Relaxed surfaces of BaGaBi2 (Cmcm)

Miller indices refer to the conventional cell with roughly a = 4.7 Å, b = 24.7 Å, c = 4.5 Å. A slab's termination, or an adsorbate's site, needn't be the most stable one. Unless it was free, the lattice is the bulk crystal's, which may come from another functional.

A (130) slab (6 Ba, 12 Bi and 6 Ga atoms), relaxed in r2SCAN with the first 10 atoms held:
24
Lattice="4.6617 0 0 0 14.9237 0 0 0 27.3441" pbc="T T F"
Ga 3.496 2.528 11.416
Ga 1.165 1.545 11.914
Bi 3.496 4.987 12.692
Bi 3.496 9.843 12.752
Ba 3.496 13.743 13.297
Ba 1.165 7.29 14.047
Bi 1.165 11.19 14.592
Bi 1.165 1.122 14.652
Ga 3.496 4.564 15.43
Ga 1.165 3.582 15.928
Bi 3.496 2.692 8.405
Bi 3.496 7.863 8.579
Ga 1.165 1.288 9.099
Ba 3.496 11.41 9.428
Ba 1.165 5.11 9.97
Bi 1.165 8.751 10.4
Bi 1.165 13.877 10.501
Bi 3.496 7.155 16.843
Bi 3.496 12.282 16.944
Ba 3.496 1 17.374
Ba 1.165 9.623 17.916
Ga 3.496 4.822 18.245
Bi 1.165 13.17 18.765
Bi 1.165 3.417 18.939
